Relaxed point defects in BaY2S4 (Pnma)

Each is one defect in a periodic cell, named by the atoms that it adds and removes. Nearby atoms may have rearranged, and its site needn't be the most stable one. Unless it was free, the lattice is the bulk crystal's, which may come from another functional.

One S vacancy (Ba12S47Y24, charge +2), loosely relaxed in r2SCAN+rVV10:
83
Lattice="0 -12.092 0 -12.2159 0 0 0 0 -14.4958" pbc="T T T"
S -4.569 -11.085 -14.182
S -4.559 -7.048 -14.189
S -4.559 -3.03 -14.189
S -0.995 -11.083 -13.387
S -0.985 -7.062 -13.316
S -0.985 -3.014 -13.315
Y -7.059 -11.084 -13.063
Y -7.045 -7.043 -13.043
Y -7.045 -3.033 -13.043
Y -11.377 -9.081 -12.944
Y -11.368 -5.037 -12.905
Y -11.379 -0.994 -12.946
Ba -3.171 -9.058 -12.188
Ba -3.171 -1.02 -12.188
S -9.661 -11.085 -12.143
S -9.661 -7.059 -12.144
Ba -3.152 -5.04 -12.13
S -9.661 -3.017 -12.144
S -6.393 -9.068 -11.364
S -6.356 -5.038 -11.35
S -6.393 -1.007 -11.365
S -0.236 -5.038 -10.364
S -0.192 -9.142 -10.336
S -0.192 -0.935 -10.336
S -3.691 -11.084 -9.69
Ba -9.208 -9.014 -9.706
Ba -9.208 -1.064 -9.705
S -3.553 -7.093 -9.586
Ba -9.244 -5.04 -9.61
S -3.553 -2.985 -9.585
Y -1.241 -11.085 -8.826
Y -5.347 -9.037 -8.834
Y -5.248 -5.039 -8.825
Y -5.347 -1.039 -8.834
Y -0.934 -7.066 -8.725
Y -0.933 -3.01 -8.724
S -7.113 -7.033 -8.375
S -7.113 -3.044 -8.374
S -7.25 -11.084 -8.341
S -10.664 -7.107 -7.548
S -10.663 -2.97 -7.548
S -1.399 -9.153 -6.914
S -1.503 -5.039 -6.934
S -1.4 -0.924 -6.914
S -5.1 -9.072 -6.162
S -5.101 -1.006 -6.162
S -5.118 -5.039 -6.139
Y -11.222 -5.038 -5.825
Y -6.898 -11.084 -5.66
Y -6.945 -7.048 -5.678
Y -6.945 -3.029 -5.678
Y -11.288 -8.882 -5.564
Y -11.289 -1.196 -5.564
Ba -2.964 -11.085 -4.884
S -8.672 -9.097 -4.925
Ba -2.98 -7.047 -4.908
S -8.646 -5.039 -4.878
Ba -2.98 -3.029 -4.909
S -8.673 -0.98 -4.925
S -11.896 -11.085 -4.16
S -11.977 -6.943 -4.045
S -11.978 -3.135 -4.044
S -5.84 -11.085 -3.154
S -5.851 -7.065 -3.165
S -5.851 -3.014 -3.164
S -2.527 -9.07 -2.395
S -2.553 -5.038 -2.382
S -2.527 -1.007 -2.395
Ba -9.057 -11.083 -2.338
Ba -9.069 -7.035 -2.317
Ba -9.068 -3.04 -2.317
Y -0.826 -11.085 -1.582
Y -5.143 -9.069 -1.488
Y -0.886 -7.047 -1.504
Y -5.152 -5.04 -1.498
Y -0.886 -3.032 -1.503
Y -5.143 -1.009 -1.489
S -11.239 -9.058 -1.136
S -11.256 -5.039 -1.087
S -11.238 -1.02 -1.138
S -7.63 -9.06 -0.345
S -7.632 -5.038 -0.336
S -7.63 -1.016 -0.345

One Ba vacancy (Ba11S48Y24, charge -2), relaxed in r2SCAN+rVV10:
83
Lattice="0 -12.092 0 -12.2159 0 0 0 0 -14.4958" pbc="T T T"
S -4.602 -3.034 -14.152
S -4.609 -11.087 -14.14
S -4.6 -7.046 -14.149
S -1 -11.084 -13.445
S -0.991 -7.043 -13.373
S -0.991 -3.035 -13.373
Y -7.083 -11.083 -13.017
Y -7.075 -7.053 -13.023
Y -7.076 -3.026 -13.02
Y -11.403 -9.081 -12.934
Y -11.384 -5.038 -12.914
Y -11.405 -0.994 -12.934
Ba -3.139 -9.075 -12.177
Ba -3.138 -1.007 -12.176
S -9.689 -11.085 -12.121
S -9.684 -7.06 -12.123
Ba -3.149 -5.04 -12.149
S -9.686 -3.018 -12.122
S -6.387 -9.066 -11.344
S -6.38 -5.04 -11.346
S -6.387 -1.008 -11.347
S -0.278 -9.082 -10.409
S -0.262 -5.04 -10.392
S -0.278 -0.996 -10.406
S -3.588 -11.086 -9.676
Ba -9.261 -9.073 -9.589
S -3.575 -7.057 -9.645
Ba -9.254 -5.039 -9.599
S -3.573 -3.023 -9.644
Ba -9.26 -1.006 -9.59
Y -5.273 -9.08 -8.803
Y -5.261 -5.04 -8.805
Y -5.273 -1 -8.805
Y -1.014 -11.084 -8.666
Y -0.964 -7.07 -8.703
Y -0.962 -3.01 -8.702
S -7.105 -11.085 -8.353
S -7.1 -7.043 -8.394
S -7.1 -3.036 -8.392
S -10.7 -11.086 -7.604
S -10.675 -7.043 -7.59
S -10.673 -3.036 -7.59
S -1.509 -9.052 -6.948
S -1.541 -5.04 -6.899
S -1.509 -1.026 -6.95
S -5.108 -9.041 -6.158
S -5.108 -1.038 -6.159
S -5.086 -5.039 -6.119
Y -11.271 -9.086 -5.784
Y -11.267 -5.039 -5.781
Y -11.271 -0.993 -5.784
Y -6.914 -7.071 -5.702
Y -6.914 -3.006 -5.699
Y -6.787 -11.085 -5.638
S -8.629 -9.075 -4.925
Ba -2.947 -7.22 -4.873
S -8.641 -5.04 -4.891
Ba -2.948 -2.859 -4.874
S -8.63 -1.002 -4.925
S -11.83 -11.086 -4.091
S -11.934 -7.06 -4.101
S -11.935 -3.02 -4.101
S -5.94 -11.085 -3.07
S -5.848 -7.06 -3.138
S -5.849 -3.024 -3.136
Ba -9.079 -11.085 -2.374
Ba -9.065 -7.07 -2.378
S -2.524 -5.039 -2.382
Ba -9.066 -3.005 -2.377
S -2.543 -9.017 -2.237
S -2.541 -1.063 -2.237
Y -0.882 -11.085 -1.705
Y -0.82 -7.057 -1.569
Y -0.819 -3.025 -1.568
Y -5.15 -9.085 -1.481
Y -5.129 -5.042 -1.485
Y -5.15 -0.994 -1.484
S -11.215 -9.068 -1.119
S -11.194 -5.041 -1.108
S -11.217 -1.011 -1.119
S -7.646 -9.06 -0.317
S -7.633 -5.038 -0.344
S -7.643 -1.018 -0.314

One Y vacancy (Ba12S48Y23, charge -3), relaxed in r2SCAN+rVV10:
83
Lattice="0 -12.092 0 -12.2159 0 0 0 0 -14.4958" pbc="T T T"
S -4.569 -11.086 -14.101
S -4.568 -7.056 -14.138
S -4.568 -3.022 -14.138
S -0.995 -11.082 -13.408
S -0.994 -7.061 -13.377
S -0.995 -3.018 -13.376
Y -7.07 -11.083 -13.019
Y -7.06 -7.066 -13.029
Y -7.061 -3.012 -13.03
Y -11.384 -9.079 -12.938
Y -11.395 -5.038 -12.914
Y -11.388 -0.996 -12.941
S -9.685 -11.086 -12.116
Ba -3.158 -9.073 -12.113
S -9.685 -7.058 -12.133
Ba -3.158 -5.041 -12.127
S -9.687 -3.018 -12.132
Ba -3.156 -1.006 -12.114
S -6.363 -9.048 -11.371
S -6.363 -1.027 -11.374
S -6.387 -5.038 -11.349
S -0.267 -9.078 -10.407
S -0.282 -5.037 -10.401
S -0.265 -1 -10.406
S -3.557 -11.086 -9.603
Ba -9.223 -9.094 -9.562
S -3.59 -7.056 -9.637
Ba -9.253 -5.04 -9.597
S -3.589 -3.02 -9.637
Ba -9.219 -0.984 -9.561
Y -5.281 -5.039 -8.784
Y -0.953 -11.085 -8.689
Y -5.335 -9.128 -8.745
Y -0.989 -7.07 -8.723
Y -0.988 -3.007 -8.72
Y -5.336 -0.953 -8.746
S -7.108 -11.083 -8.445
S -7.125 -7.04 -8.377
S -7.126 -3.039 -8.375
S -10.694 -11.085 -7.577
S -10.715 -7.042 -7.609
S -10.712 -3.035 -7.612
S -1.507 -9.064 -6.919
S -1.517 -5.04 -6.935
S -1.508 -1.012 -6.918
S -5.024 -8.923 -6.159
S -5.025 -1.153 -6.159
S -5.138 -5.038 -6.112
Y -11.214 -9.057 -5.752
Y -11.217 -5.037 -5.777
Y -11.214 -1.023 -5.754
Y -6.929 -7.14 -5.663
Y -6.931 -2.935 -5.663
Ba -3.19 -11.084 -4.966
Ba -2.973 -7.037 -4.907
S -8.633 -5.039 -4.883
Ba -2.971 -3.04 -4.908
S -8.732 -8.921 -4.83
S -8.735 -1.156 -4.829
S -11.97 -11.087 -4.131
S -12.002 -7.018 -4.108
S -12.003 -3.057 -4.106
S -5.77 -11.084 -3.085
S -5.829 -7.044 -3.105
S -5.826 -3.037 -3.108
Ba -8.909 -11.083 -2.628
S -2.522 -9.074 -2.361
Ba -9.073 -7.048 -2.376
Ba -9.071 -3.029 -2.376
S -2.522 -1.004 -2.362
S -2.533 -5.039 -2.313
Y -0.785 -11.086 -1.625
Y -0.821 -7.073 -1.581
Y -0.823 -3.007 -1.579
Y -5.143 -9.107 -1.479
Y -5.145 -5.039 -1.454
Y -5.144 -0.971 -1.481
S -11.191 -9.076 -1.129
S -11.227 -5.039 -1.102
S -11.191 -1.004 -1.132
S -7.639 -9.076 -0.337
S -7.634 -5.039 -0.32
S -7.638 -0.999 -0.335

One Y vacancy (Ba12S48Y23, charge -2, atomic moments summing to 0.6 μB), loosely relaxed in r2SCAN+rVV10:
83
Lattice="0 -12.092 0 -12.2159 0 0 0 0 -14.4958" pbc="T T T"
S -4.578 -11.087 -14.1
S -4.583 -7.068 -14.13
S -4.581 -3.011 -14.131
S -0.987 -11.084 -13.409
S -0.989 -7.064 -13.379
S -0.99 -3.013 -13.378
Y -7.087 -11.086 -13.044
Y -7.064 -7.069 -13.012
Y -7.064 -3.009 -13.012
Y -11.379 -9.079 -12.945
Y -11.396 -5.038 -12.919
Y -11.38 -0.997 -12.944
Ba -3.146 -5.04 -12.16
S -9.685 -11.085 -12.096
Ba -3.145 -9.078 -12.133
S -9.684 -7.055 -12.123
S -9.683 -3.022 -12.124
Ba -3.145 -1.001 -12.132
S -6.388 -9.098 -11.314
S -6.384 -5.038 -11.343
S -6.386 -0.983 -11.316
S -0.275 -9.075 -10.406
S -0.277 -5.037 -10.4
S -0.275 -1.003 -10.406
S -3.565 -7.02 -9.657
S -3.565 -3.054 -9.657
S -3.558 -11.083 -9.607
Ba -9.276 -9.052 -9.571
Ba -9.254 -5.037 -9.592
Ba -9.275 -1.022 -9.572
Y -5.224 -9.026 -8.753
Y -5.291 -5.036 -8.785
Y -5.225 -1.046 -8.752
Y -0.95 -11.086 -8.693
Y -0.971 -7.062 -8.716
Y -0.972 -3.015 -8.716
S -7.026 -11.079 -8.527
S -7.118 -7.051 -8.378
S -7.119 -3.021 -8.375
S -10.669 -11.086 -7.585
S -10.708 -7.036 -7.599
S -10.708 -3.039 -7.602
S -1.519 -9.066 -6.923
S -1.529 -5.039 -6.928
S -1.524 -1.01 -6.92
S -5.079 -8.975 -6.163
S -5.065 -1.107 -6.164
S -5.142 -5.039 -6.115
Y -11.236 -5.036 -5.769
Y -11.221 -1.024 -5.751
Y -11.22 -9.054 -5.75
Y -6.952 -7.125 -5.659
Y -6.95 -2.951 -5.656
Ba -3.158 -11.085 -4.94
Ba -2.986 -7.046 -4.9
S -8.643 -5.039 -4.887
Ba -2.983 -3.03 -4.9
S -8.737 -8.921 -4.838
S -8.736 -1.157 -4.84
S -11.971 -11.085 -4.137
S -12.011 -7.025 -4.113
S -12.014 -3.052 -4.111
S -5.77 -11.085 -3.099
S -5.831 -7.045 -3.109
S -5.829 -3.039 -3.109
Ba -8.909 -11.087 -2.632
S -2.526 -9.073 -2.358
Ba -9.074 -7.047 -2.37
Ba -9.072 -3.03 -2.372
S -2.526 -1.006 -2.358
S -2.541 -5.04 -2.314
Y -0.785 -11.087 -1.627
Y -0.822 -7.072 -1.58
Y -0.823 -3.008 -1.578
Y -5.146 -9.112 -1.482
Y -5.147 -5.04 -1.451
Y -5.146 -0.968 -1.484
S -11.19 -9.078 -1.134
S -11.226 -5.039 -1.106
S -11.191 -1.003 -1.133
S -7.641 -9.072 -0.325
S -7.633 -5.04 -0.295
S -7.641 -1.008 -0.326

One interstitial S atom (Ba12S49Y24, charge -2), relaxed in r2SCAN+rVV10:
85
Lattice="0 -12.092 0 -12.2159 0 0 0 0 -14.4958" pbc="T T T"
S -4.649 -10.957 -14.077
S -4.587 -7.053 -14.146
S -4.648 -3.15 -14.076
S -0.959 -7.051 -13.366
S -0.916 -10.911 -13.261
S -0.916 -3.194 -13.26
Y -7.098 -11.104 -13.037
Y -11.312 -9.046 -12.965
Y -7.061 -7.052 -12.998
Y -11.309 -5.057 -12.967
Y -7.097 -3.001 -13.038
Y -11.514 -1.006 -12.94
S -9.694 -11.121 -12.126
Ba -3.116 -9.05 -12.128
S -9.635 -7.053 -12.059
Ba -3.115 -5.057 -12.128
S -9.692 -2.983 -12.125
Ba -3.188 -1.008 -12.011
S -6.402 -9.079 -11.327
S -6.402 -5.025 -11.327
S -6.402 -1.007 -11.312
S -0.214 -9.052 -10.374
S -0.213 -5.052 -10.375
S -0.274 -1.006 -10.376
Ba -9.259 -9.087 -9.595
S -3.565 -7.053 -9.58
Ba -9.26 -5.02 -9.595
Ba -9.268 -1.006 -9.603
S -3.581 -11.055 -9.536
S -3.58 -3.051 -9.537
Y -5.312 -9.054 -8.824
Y -5.312 -5.051 -8.824
Y -5.309 -1.007 -8.79
Y -0.933 -11.068 -8.725
Y -0.915 -7.051 -8.733
Y -0.931 -3.037 -8.725
S -7.14 -7.052 -8.359
S -7.117 -11.083 -8.324
S -7.117 -3.022 -8.325
S -10.684 -11.089 -7.565
S -10.646 -7.053 -7.568
S -10.682 -3.016 -7.567
S -1.512 -1.006 -6.965
S -1.487 -9.031 -6.939
S -1.49 -5.073 -6.937
S -5.149 -9.027 -6.143
S -5.148 -5.077 -6.141
S -5.113 -1.008 -6.126
Y -11.24 -9.069 -5.758
Y -11.24 -5.036 -5.76
Y -6.974 -7.052 -5.664
Y -11.291 -1.008 -5.726
Y -6.912 -11.09 -5.615
Y -6.913 -3.016 -5.616
Ba -2.962 -10.99 -5.043
Ba -2.959 -3.112 -5.044
S -8.64 -9.08 -4.854
Ba -2.97 -7.054 -4.883
S -8.641 -5.026 -4.854
S -8.646 -1.007 -4.868
S -11.913 -11.047 -4.096
S -11.964 -7.051 -4.105
S -11.913 -3.06 -4.095
S -5.796 -11.104 -3.12
S -5.872 -7.052 -3.139
S -5.797 -3.005 -3.123
S -2.417 -1.006 -3.132
S -2.563 -9.067 -2.376
S -2.563 -5.04 -2.376
Ba -9.073 -11.093 -2.312
Ba -9.109 -7.053 -2.335
Ba -9.072 -3.01 -2.312
Y -0.968 -11.213 -1.551
Y -0.841 -7.054 -1.56
Y -0.969 -2.895 -1.551
Y -5.165 -9.076 -1.463
Y -5.165 -5.029 -1.462
Y -4.765 -1.01 -1.449
S -11.255 -9.084 -1.151
S -11.253 -5.023 -1.152
S -11.18 -1.008 -1.113
S -7.494 -1.006 -0.374
S -7.677 -9.046 -0.313
S -7.678 -5.06 -0.313
S -2.373 -1.008 -0.306

One interstitial S atom (Ba12S49Y24, charge -1, atomic moments summing to 0.6 μB), relaxed in r2SCAN+rVV10:
85
Lattice="0 -12.092 0 -12.2159 0 0 0 0 -14.4958" pbc="T T T"
S -4.656 -10.986 -14.084
S -4.58 -7.054 -14.147
S -4.655 -3.12 -14.086
S -0.981 -7.052 -13.364
S -0.927 -10.994 -13.282
S -0.928 -3.111 -13.282
Y -7.095 -11.085 -13.009
Y -7.065 -7.052 -13.005
Y -7.095 -3.02 -13.009
Y -11.346 -9.051 -12.934
Y -11.345 -5.052 -12.936
Y -11.416 -1.005 -12.911
S -9.683 -11.095 -12.102
Ba -3.129 -9.059 -12.128
S -9.649 -7.052 -12.076
Ba -3.129 -5.049 -12.129
S -9.683 -3.009 -12.103
Ba -3.162 -1.008 -12.084
S -6.396 -9.066 -11.324
S -6.395 -5.037 -11.324
S -6.388 -1.006 -11.322
S -0.235 -9.055 -10.378
S -0.232 -5.05 -10.378
S -0.262 -1.006 -10.371
S -3.57 -11.072 -9.572
Ba -9.254 -9.077 -9.583
S -3.567 -7.053 -9.591
Ba -9.254 -5.029 -9.583
S -3.57 -3.034 -9.573
Ba -9.256 -1.007 -9.581
Y -5.294 -9.062 -8.82
Y -5.294 -5.044 -8.82
Y -5.289 -1.007 -8.802
Y -0.938 -11.072 -8.724
Y -0.933 -7.053 -8.73
Y -0.938 -3.033 -8.725
S -7.117 -7.053 -8.356
S -7.105 -11.085 -8.334
S -7.105 -3.021 -8.334
S -10.685 -11.087 -7.564
S -10.664 -7.053 -7.568
S -10.685 -3.019 -7.564
S -1.497 -9.038 -6.93
S -1.499 -5.068 -6.931
S -1.512 -1.007 -6.942
S -5.136 -9.039 -6.134
S -5.136 -5.068 -6.133
S -5.112 -1.007 -6.123
Y -11.241 -9.066 -5.76
Y -11.241 -5.04 -5.761
Y -6.965 -7.053 -5.664
Y -11.27 -1.007 -5.74
Y -6.924 -11.086 -5.636
Y -6.923 -3.02 -5.636
Ba -2.966 -10.999 -5.026
Ba -2.963 -3.107 -5.028
S -8.64 -9.075 -4.856
Ba -2.965 -7.053 -4.881
S -8.641 -5.031 -4.856
S -8.64 -1.007 -4.87
S -11.914 -11.057 -4.096
S -11.96 -7.053 -4.095
S -11.916 -3.05 -4.097
S -5.814 -11.098 -3.12
S -5.858 -7.054 -3.136
S -5.816 -3.01 -3.12
S -2.444 -1.009 -2.999
S -2.553 -9.076 -2.364
S -2.554 -5.03 -2.363
Ba -9.062 -11.088 -2.325
Ba -9.095 -7.052 -2.333
Ba -9.063 -3.015 -2.324
Y -0.879 -11.146 -1.565
Y -0.841 -7.053 -1.557
Y -0.882 -2.959 -1.563
Y -5.164 -9.069 -1.454
Y -5.164 -5.038 -1.454
Y -4.983 -1.008 -1.433
S -11.24 -9.077 -1.126
S -11.239 -5.029 -1.126
S -11.176 -1.008 -1.107
S -2.415 -1.003 -0.571
S -7.669 -9.053 -0.314
S -7.669 -5.051 -0.313
S -7.556 -1.006 -0.34

One interstitial Ba atom (Ba13S48Y24, charge +2), loosely relaxed in r2SCAN+rVV10:
85
Lattice="0 -12.092 0 -12.2159 0 0 0 0 -14.4958" pbc="T T T"
S -4.655 -11.135 -14.167
S -4.653 -2.969 -14.168
S -4.537 -7.053 -14.147
S -0.91 -10.981 -13.383
S -0.979 -7.053 -13.374
S -0.914 -3.12 -13.383
Y -7.099 -11.08 -12.98
Y -7.027 -7.052 -12.998
Y -7.099 -3.024 -12.982
Y -11.331 -9.012 -12.894
Y -11.333 -5.089 -12.895
Y -11.301 -1.006 -12.902
S -9.679 -11.078 -12.102
Ba -3.13 -9.08 -12.122
S -9.622 -7.051 -12.096
Ba -3.129 -5.03 -12.122
S -9.679 -3.026 -12.103
Ba -3.232 -1.01 -11.525
S -6.34 -9.088 -11.345
S -6.338 -5.014 -11.345
S -6.385 -1.007 -11.288
S -0.253 -9.08 -10.408
S -0.252 -5.024 -10.408
S -0.265 -1.008 -10.403
Ba -9.236 -9.064 -9.595
S -3.565 -7.054 -9.624
Ba -9.235 -5.043 -9.594
Ba -9.245 -1.006 -9.587
S -3.568 -11.065 -9.394
S -3.567 -3.043 -9.39
Y -5.292 -9.036 -8.8
Y -0.947 -7.052 -8.756
Y -5.292 -5.071 -8.799
Y -0.889 -11.063 -8.688
Y -0.888 -3.043 -8.685
Y -5.371 -1.007 -8.667
S -7.121 -11.066 -8.359
S -7.118 -7.053 -8.362
S -7.121 -3.039 -8.36
S -10.634 -11.072 -7.579
S -10.667 -7.053 -7.614
S -10.632 -3.034 -7.58
S -1.484 -9.036 -6.938
S -1.486 -5.071 -6.937
S -1.471 -1.006 -6.921
S -5.145 -9.049 -6.125
S -5.146 -5.058 -6.124
S -5.173 -1.007 -6.04
Y -11.223 -9.02 -5.802
Y -11.223 -5.085 -5.803
Y -11.199 -1.008 -5.82
Y -6.997 -11.056 -5.686
Y -6.95 -7.054 -5.675
Y -6.998 -3.05 -5.687
Ba -2.984 -11.029 -5.052
Ba -2.983 -3.076 -5.055
S -8.653 -9.05 -4.861
Ba -2.955 -7.054 -4.922
S -8.654 -5.056 -4.863
S -8.64 -1.006 -4.827
S -11.884 -11.069 -4.175
S -11.884 -3.038 -4.174
S -11.949 -7.052 -4.095
S -5.912 -10.989 -3.163
S -5.911 -3.122 -3.166
S -5.818 -7.053 -3.134
S -2.612 -1.01 -2.84
Ba -9.068 -11.056 -2.356
S -2.534 -9.076 -2.374
Ba -9.002 -7.051 -2.354
S -2.536 -5.032 -2.377
Ba -9.068 -3.047 -2.356
Y -0.642 -10.872 -1.771
Y -0.648 -3.233 -1.773
Y -5.437 -1.01 -1.692
Y -0.848 -7.052 -1.573
Y -5.15 -9.043 -1.453
Y -5.15 -5.063 -1.453
S -11.154 -8.996 -1.114
S -11.155 -5.108 -1.114
S -11.372 -1.008 -1.127
S -7.62 -9.068 -0.297
S -7.62 -5.036 -0.298
S -7.738 -1.006 -0.326
Ba -2.483 -1.002 -0.09

One interstitial Y atom (Ba12S48Y25, charge +3), relaxed in r2SCAN+rVV10:
85
Lattice="0 -12.092 0 -12.2159 0 0 0 0 -14.4958" pbc="T T T"
Y -2.605 -1.005 -14.489
S -4.558 -11.262 -14.183
S -4.558 -2.843 -14.183
S -4.531 -7.054 -14.146
S -1.07 -11.163 -13.474
S -1.07 -2.941 -13.475
S -1.018 -7.052 -13.377
Y -7.094 -11.093 -12.984
Y -7.027 -7.052 -13.011
Y -7.095 -3.011 -12.984
Y -11.392 -9.022 -12.888
Y -11.392 -5.081 -12.887
Y -11.315 -1.006 -12.938
S -9.67 -7.051 -12.162
S -9.702 -11.068 -12.149
Ba -3.16 -9.094 -12.108
Ba -3.16 -5.017 -12.109
S -9.702 -3.037 -12.149
Ba -3.207 -1.013 -11.48
S -6.341 -9.095 -11.358
S -6.341 -5.009 -11.357
S -6.384 -1.006 -11.293
S -0.3 -9.102 -10.43
S -0.3 -5.002 -10.431
S -0.254 -1.008 -10.403
Ba -9.246 -9.061 -9.612
S -3.578 -7.053 -9.636
Ba -9.245 -5.045 -9.611
Ba -9.252 -1.007 -9.604
S -3.574 -11.065 -9.381
S -3.573 -3.042 -9.375
Y -5.299 -9.037 -8.789
Y -0.969 -7.052 -8.755
Y -5.299 -5.069 -8.789
Y -0.896 -11.071 -8.671
Y -0.894 -3.035 -8.669
Y -5.381 -1.007 -8.659
S -7.128 -11.063 -8.358
S -7.125 -7.053 -8.36
S -7.128 -3.042 -8.358
S -10.63 -11.067 -7.588
S -10.686 -7.053 -7.632
S -10.629 -3.039 -7.587
S -1.489 -9.041 -6.93
S -1.49 -5.064 -6.929
S -1.468 -1.006 -6.901
S -5.132 -9.058 -6.118
S -5.132 -5.048 -6.118
S -5.163 -1.006 -6.029
Y -11.218 -9.02 -5.804
Y -11.218 -5.085 -5.804
Y -11.174 -1.006 -5.83
Y -6.994 -11.051 -5.685
Y -6.938 -7.053 -5.67
Y -6.993 -3.054 -5.686
Ba -2.972 -11.046 -5.012
Ba -2.973 -3.059 -5.012
S -8.648 -9.044 -4.851
Ba -2.949 -7.053 -4.928
S -8.648 -5.061 -4.852
S -8.625 -1.007 -4.816
S -11.906 -11.083 -4.19
S -11.907 -3.022 -4.19
S -11.926 -7.053 -4.085
S -5.863 -10.985 -3.171
S -5.86 -3.122 -3.171
S -5.799 -7.054 -3.121
S -2.561 -1.007 -2.498
Ba -9.053 -11.049 -2.362
S -2.509 -9.079 -2.384
S -2.509 -5.027 -2.384
Ba -9.054 -3.055 -2.362
Ba -9.002 -7.052 -2.334
Y -0.627 -10.905 -1.778
Y -0.626 -3.203 -1.776
Y -5.48 -1.007 -1.687
Y -0.833 -7.054 -1.578
Y -5.108 -9.04 -1.471
Y -5.107 -5.067 -1.471
S -11.288 -1.007 -1.153
S -11.159 -9.02 -1.077
S -11.159 -5.087 -1.076
S -7.564 -9.092 -0.307
S -7.563 -5.012 -0.307
S -7.742 -1.006 -0.315

One interstitial Y atom (Ba12S48Y25, charge +2, atomic moments summing to 0.6 μB), relaxed in r2SCAN+rVV10:
85
Lattice="0 -12.092 0 -12.2159 0 0 0 0 -14.4958" pbc="T T T"
Y -2.6 -1.004 -14.476
S -4.559 -11.232 -14.175
S -4.558 -2.874 -14.181
S -4.535 -7.053 -14.145
S -1.066 -11.12 -13.482
S -1.069 -2.984 -13.483
S -1.022 -7.053 -13.378
Y -7.094 -11.098 -12.992
Y -7.033 -7.052 -13.017
Y -7.093 -3.007 -12.994
Y -11.402 -9.041 -12.907
Y -11.404 -5.062 -12.904
Y -11.375 -1.005 -12.938
S -9.675 -7.051 -12.166
S -9.701 -11.08 -12.145
Ba -3.157 -9.093 -12.119
Ba -3.156 -5.017 -12.119
S -9.701 -3.027 -12.149
Ba -3.18 -1.012 -11.494
S -6.35 -9.092 -11.354
S -6.348 -5.011 -11.353
S -6.372 -1.007 -11.297
S -0.301 -9.098 -10.425
S -0.302 -5.007 -10.424
S -0.262 -1.008 -10.387
Ba -9.252 -9.065 -9.63
S -3.582 -7.054 -9.629
Ba -9.249 -5.041 -9.63
Ba -9.253 -1.008 -9.621
S -3.575 -11.062 -9.384
S -3.575 -3.044 -9.379
Y -5.306 -9.038 -8.792
Y -5.305 -5.068 -8.791
Y -0.9 -11.067 -8.667
Y -0.971 -7.054 -8.75
Y -0.899 -3.038 -8.665
Y -5.379 -1.007 -8.673
S -7.132 -11.067 -8.354
S -7.133 -7.052 -8.358
S -7.132 -3.04 -8.354
S -10.635 -11.069 -7.59
S -10.685 -7.054 -7.633
S -10.634 -3.037 -7.588
S -1.496 -9.043 -6.924
S -1.494 -5.063 -6.923
S -1.475 -1.006 -6.897
S -5.124 -9.056 -6.119
S -5.125 -5.048 -6.118
S -5.155 -1.007 -6.04
Y -11.219 -9.022 -5.805
Y -11.218 -5.084 -5.805
Y -11.185 -1.005 -5.825
Y -6.984 -11.052 -5.678
Y -6.934 -7.053 -5.667
Y -6.986 -3.052 -5.678
Ba -2.973 -11.052 -4.991
Ba -2.972 -3.052 -4.994
S -8.647 -9.045 -4.855
Ba -2.946 -7.052 -4.913
S -8.646 -5.06 -4.856
S -8.629 -1.005 -4.833
S -11.902 -11.076 -4.186
S -11.899 -3.03 -4.186
S -11.923 -7.053 -4.089
S -5.86 -10.994 -3.167
S -5.863 -3.114 -3.169
S -5.799 -7.055 -3.125
S -2.53 -1.009 -2.509
Ba -9.048 -11.061 -2.354
S -2.511 -9.073 -2.389
S -2.511 -5.033 -2.39
Ba -9.047 -3.044 -2.356
Ba -9 -7.05 -2.331
Y -0.644 -10.914 -1.762
Y -0.646 -3.192 -1.764
Y -0.829 -7.053 -1.571
Y -5.413 -1.01 -1.645
Y -5.106 -9.046 -1.462
Y -5.105 -5.06 -1.462
S -11.15 -9.021 -1.098
S -11.152 -5.083 -1.096
S -11.286 -1.007 -1.146
S -7.569 -9.092 -0.311
S -7.567 -5.014 -0.311
S -7.722 -1.006 -0.317
